Relaxed structures from a DFT study of AlMe3 adsorbed on Si(111), with one H on each top Si atom

They can include metastable forms and reference structures, such as a clean host or a free molecule. Learned potentials proposed many of the starting structures, and made any amorphous part.

A slab (AlC3H27Si54), relaxed in r2SCAN+rVV10 with the first 27 atoms held:
85
Lattice="11.531 0 0 -5.7655 9.9862 0 0 0 31" pbc="T T F"
H 1.922 1.11 5
H 5.766 1.11 5
H 9.609 1.11 5
H 0 4.438 5
H 3.844 4.438 5
H 7.687 4.438 5
H -1.922 7.767 5
H 1.922 7.767 5
H 5.766 7.767 5
Si 1.922 1.11 6.496
Si 5.766 1.11 6.496
Si 9.609 1.11 6.496
Si 0 4.438 6.496
Si 3.844 4.438 6.496
Si 7.687 4.438 6.496
Si -1.922 7.767 6.496
Si 1.922 7.767 6.496
Si 5.766 7.767 6.496
Si 0 0 7.28
Si 3.844 0 7.28
Si 7.687 0 7.28
Si -1.922 3.329 7.28
Si 1.922 3.329 7.28
Si 5.766 3.329 7.28
Si -3.844 6.657 7.28
Si 0 6.657 7.28
Si 3.844 6.657 7.28
Si 3.845 0.001 9.631
Si 7.688 -0.001 9.628
Si 1.921 3.328 9.631
Si 5.765 3.331 9.628
Si 9.609 3.326 9.628
Si -3.84 6.657 9.628
Si 0.001 6.657 9.628
Si 3.844 6.657 9.628
Si -5.764 9.985 9.631
Si 0 2.217 10.421
Si 3.844 2.22 10.421
Si 7.685 2.219 10.412
Si -1.919 5.544 10.412
Si 1.922 5.548 10.416
Si 5.769 5.551 10.412
Si -3.841 8.875 10.42
Si 0.002 8.876 10.416
Si 3.844 8.875 10.416
Si -0.015 2.221 12.777
Si 3.856 2.23 12.777
Si 7.682 2.22 12.761
Si -1.919 5.54 12.761
Si 1.923 5.549 12.766
Si 5.772 5.552 12.761
Si -3.837 8.861 12.776
Si 0.003 8.874 12.767
Si 3.843 8.875 12.766
Si 1.924 1.109 13.487
Si 5.769 1.104 13.537
Si 9.594 1.105 13.53
Si 0.004 4.44 13.537
Si 7.689 4.437 13.529
Si 3.851 4.453 13.53
Si -1.909 7.753 13.53
Si 1.924 7.766 13.532
Si 5.764 7.767 13.537
H 1.925 1.107 15
H 5.774 1.105 15.032
H 9.567 1.106 15.021
H 0.002 4.445 15.032
H 7.689 4.437 15.024
H 3.867 4.476 15.021
H -1.896 7.728 15.021
H 1.924 7.765 15.027
H 5.762 7.762 15.032
H -0.46 2.07 16.78
H 3.963 2.692 16.795
H 2.467 3.631 16.845
H -3.479 8.539 16.796
H 11.001 0.306 16.866
H -1.917 9.363 16.863
Al 1.929 1.106 17.083
C -0.021 1.19 17.26
C 2.974 2.755 17.257
C -2.934 9.363 17.264
H -0.285 1.254 18.322
H 3.142 2.966 18.32
H -2.848 9.11 18.328

A slab (AlC3H27Si54), relaxed in r2SCAN+rVV10 with the first 27 atoms held:
85
Lattice="11.531 0 0 -5.7655 9.9862 0 0 0 31" pbc="T T F"
H 1.922 1.11 5
H 5.766 1.11 5
H 9.609 1.11 5
H 0 4.438 5
H 3.844 4.438 5
H 7.687 4.438 5
H -1.922 7.767 5
H 1.922 7.767 5
H 5.766 7.767 5
Si 1.922 1.11 6.496
Si 5.766 1.11 6.496
Si 9.609 1.11 6.496
Si 0 4.438 6.496
Si 3.844 4.438 6.496
Si 7.687 4.438 6.496
Si -1.922 7.767 6.496
Si 1.922 7.767 6.496
Si 5.766 7.767 6.496
Si 0 0 7.28
Si 3.844 0 7.28
Si 7.687 0 7.28
Si -1.922 3.329 7.28
Si 1.922 3.329 7.28
Si 5.766 3.329 7.28
Si -3.844 6.657 7.28
Si 0 6.657 7.28
Si 3.844 6.657 7.28
Si 0 0 9.628
Si 3.846 0 9.628
Si 7.688 0 9.628
Si -1.921 3.329 9.628
Si 1.923 3.328 9.632
Si 5.766 3.329 9.631
Si -3.844 6.659 9.628
Si -0.001 6.655 9.628
Si 3.843 6.657 9.631
Si 0 2.218 10.414
Si 3.846 2.218 10.42
Si 7.689 2.219 10.414
Si -1.924 5.548 10.413
Si 1.921 5.547 10.42
Si 5.767 5.549 10.42
Si -3.841 8.879 10.413
Si 0.002 8.873 10.413
Si 3.844 8.877 10.414
Si -0.001 2.218 12.764
Si 3.85 2.203 12.776
Si 7.691 2.217 12.764
Si -1.927 5.549 12.762
Si 1.906 5.551 12.776
Si 5.778 5.559 12.776
Si -3.838 8.88 12.761
Si 0.002 8.87 12.761
Si 3.845 8.878 12.764
Si 1.918 1.109 13.536
Si 5.779 1.097 13.53
Si 9.611 1.108 13.53
Si -0.014 4.433 13.53
Si 3.845 4.438 13.482
Si 7.691 4.432 13.536
Si -1.92 7.766 13.53
Si 1.926 7.77 13.536
Si 5.771 7.782 13.53
H 1.913 1.106 15.03
H 5.794 1.074 15.021
H 9.611 1.108 15.025
H -0.041 4.431 15.021
H 3.845 4.438 14.994
H 7.698 4.429 15.031
H -1.92 7.766 15.025
H 1.927 7.777 15.031
H 5.784 7.806 15.021
H 4 1.883 16.644
H 1.553 5.58 16.647
H 5.981 5.851 16.657
H 5.61 2.537 16.961
H 1.315 3.858 16.962
H 4.606 6.917 16.967
Al 3.844 4.437 17.059
C 4.555 2.619 17.233
C 1.914 4.731 17.234
C 5.062 5.962 17.239
H 4.474 2.297 18.278
H 1.678 4.961 18.28
H 5.375 6.051 18.287

A slab (AlC3H27Si54), relaxed in r2SCAN+rVV10 with the first 27 atoms held:
85
Lattice="11.531 0 0 -5.7655 9.9862 0 0 0 31" pbc="T T F"
H 1.922 1.11 5
H 5.766 1.11 5
H 9.609 1.11 5
H 0 4.438 5
H 3.844 4.438 5
H 7.687 4.438 5
H -1.922 7.767 5
H 1.922 7.767 5
H 5.766 7.767 5
Si 1.922 1.11 6.496
Si 5.766 1.11 6.496
Si 9.609 1.11 6.496
Si 0 4.438 6.496
Si 3.844 4.438 6.496
Si 7.687 4.438 6.496
Si -1.922 7.767 6.496
Si 1.922 7.767 6.496
Si 5.766 7.767 6.496
Si 0 0 7.28
Si 3.844 0 7.28
Si 7.687 0 7.28
Si -1.922 3.329 7.28
Si 1.922 3.329 7.28
Si 5.766 3.329 7.28
Si -3.844 6.657 7.28
Si 0 6.657 7.28
Si 3.844 6.657 7.28
Si 3.843 0 9.631
Si 7.689 -0.001 9.631
Si -1.92 3.329 9.627
Si 1.925 3.329 9.627
Si 5.767 3.329 9.632
Si -0.001 6.657 9.626
Si 3.846 6.657 9.629
Si 7.686 6.657 9.63
Si -5.765 9.985 9.629
Si 0.004 2.219 10.409
Si 3.846 2.219 10.419
Si 7.691 2.219 10.416
Si -1.921 5.547 10.412
Si 1.922 5.548 10.408
Si 5.767 5.547 10.424
Si -3.843 8.876 10.419
Si 0.001 8.875 10.416
Si 3.846 8.875 10.42
Si 0.006 2.222 12.755
Si 3.836 2.227 12.775
Si 7.707 2.225 12.771
Si -1.919 5.546 12.76
Si 1.919 5.548 12.754
Si 5.767 5.547 12.778
Si -3.844 8.875 12.772
Si 0.001 8.861 12.77
Si 3.848 8.874 12.772
Si 1.919 1.108 13.533
Si 5.774 1.108 13.482
Si 9.627 1.108 13.529
Si 0.002 4.438 13.524
Si 3.836 4.448 13.532
Si 7.694 4.442 13.538
Si -1.925 7.76 13.534
Si 1.927 7.76 13.532
Si 5.768 7.766 13.54
H 1.903 1.12 15.027
H 5.778 1.091 14.991
H 9.652 1.12 15.02
H 0.005 4.437 15.019
H 7.716 4.442 15.032
H 3.801 4.461 15.024
H -1.927 7.743 15.026
H 1.918 7.739 15.026
H 5.769 7.769 15.035
H 5.612 3.599 16.246
H 2.193 9.681 16.535
H 3.556 0.135 16.623
H -1.055 8.853 17.042
Al 5.891 1.17 17.08
H 8.484 1.286 17.091
C 7.731 0.508 17.23
C 5.574 3.103 17.221
C -1.354 9.882 17.261
H 4.602 3.347 17.657
H 6.344 3.583 17.834
H 7.882 0.097 18.236
H -1.728 9.891 18.291
